Relaxed structures from a DFT study of the reaction CHCHC* → CCHC* + H* on Rh(111) precovered with 7.9 O per nm²

They can include metastable forms and reference structures, such as a clean host or a free molecule. Learned potentials proposed many of the starting structures, and made any amorphous part.

A slab (O8Rh64), relaxed in rev-vdW-DF2 with the first 32 atoms held:
72
Lattice="10.7803 0 0 -5.3901 9.336 0 0 0 22.5" pbc="T T F"
Rh 0 1.556 6
Rh 2.695 1.556 6
Rh 5.39 1.556 6
Rh 8.085 1.556 6
Rh -1.347 3.89 6
Rh 1.347 3.89 6
Rh 4.043 3.89 6
Rh 6.738 3.89 6
Rh -2.695 6.224 6
Rh 0 6.224 6
Rh 2.695 6.224 6
Rh 5.39 6.224 6
Rh -4.043 8.558 6
Rh -1.348 8.558 6
Rh 1.348 8.558 6
Rh 4.043 8.558 6
Rh 1.347 0.778 8.2
Rh 4.043 0.778 8.2
Rh 6.738 0.778 8.2
Rh 9.433 0.778 8.2
Rh 0 3.112 8.2
Rh 2.695 3.112 8.2
Rh 5.39 3.112 8.2
Rh 8.085 3.112 8.2
Rh -1.347 5.446 8.2
Rh 1.347 5.446 8.2
Rh 4.043 5.446 8.2
Rh 6.738 5.446 8.2
Rh -2.695 7.78 8.2
Rh 0 7.78 8.2
Rh 2.695 7.78 8.2
Rh 5.39 7.78 8.2
Rh -1.346 6.997 10.337
Rh 2.7 0 10.365
Rh 8.072 0.005 10.401
Rh 10.763 0.01 10.384
Rh 1.341 2.322 10.362
Rh 4.046 2.334 10.377
Rh 6.734 2.33 10.365
Rh 9.424 2.329 10.369
Rh -2.68 4.664 10.357
Rh 0.012 4.665 10.392
Rh 2.691 4.673 10.379
Rh 5.393 4.661 10.366
Rh 1.358 7 10.395
Rh 4.043 7.017 10.358
Rh 6.728 7 10.354
Rh 0.003 9.331 10.369
Rh 6.746 3.934 12.544
Rh -2.755 6.253 12.515
Rh -4.026 8.55 12.512
Rh 2.716 1.474 12.575
Rh 5.358 1.57 12.565
Rh 1.364 3.934 12.634
Rh 4.146 3.851 12.632
Rh -0.051 6.219 12.576
Rh 5.449 6.246 12.564
Rh -1.431 8.542 12.579
Rh 0.032 1.568 12.666
Rh -1.366 3.991 12.666
Rh 2.713 6.184 12.656
Rh 4.081 8.55 12.659
Rh 1.277 8.55 12.807
Rh 8.081 1.586 12.889
O 2.751 3.006 13.799
O 4.198 5.443 13.839
O 9.583 0.71 13.92
O 6.536 0.869 13.926
O 0.019 3.189 13.856
O 7.997 3.328 13.905
O -0.22 7.683 13.877
O 2.747 7.714 13.878
